Relaxed crystal structures

ZrTaOs2 (Pm-3m), relaxed in r2SCAN:
{"group": "Pm-3m", "cell": {"a": 6.438}, "sites": [["Zr", "1a", 0, 0, 0], ["Zr", "3d", 0.5, 0, 0], ["Ta", "1b", 0.5, 0.5, 0.5], ["Ta", "3c", 0, 0.5, 0.5], ["Os", "8g", 0.2558, 0.2558, 0.2558]]}

ZrOs3 (Pm-3m), relaxed in r2SCAN:
{"group": "Pm-3m", "cell": {"a": 3.965}, "sites": [["Zr", "1a", 0, 0, 0], ["Os", "3c", 0, 0.5, 0.5]]}

ZrOs2B (Pm-3m), relaxed in r2SCAN:
{"group": "Pm-3m", "cell": {"a": 6.064}, "sites": [["Zr", "1a", 0, 0, 0], ["Zr", "3d", 0.5, 0, 0], ["B", "1b", 0.5, 0.5, 0.5], ["B", "3c", 0, 0.5, 0.5], ["Os", "8g", 0.2778, 0.2778, 0.2778]]}

ZrB2 (Pm-3m), relaxed in r2SCAN:
{"group": "Pm-3m", "cell": {"a": 4.65}, "sites": [["Zr", "3c", 0, 0.5, 0.5], ["B", "6e", 0.3099, 0, 0]]}
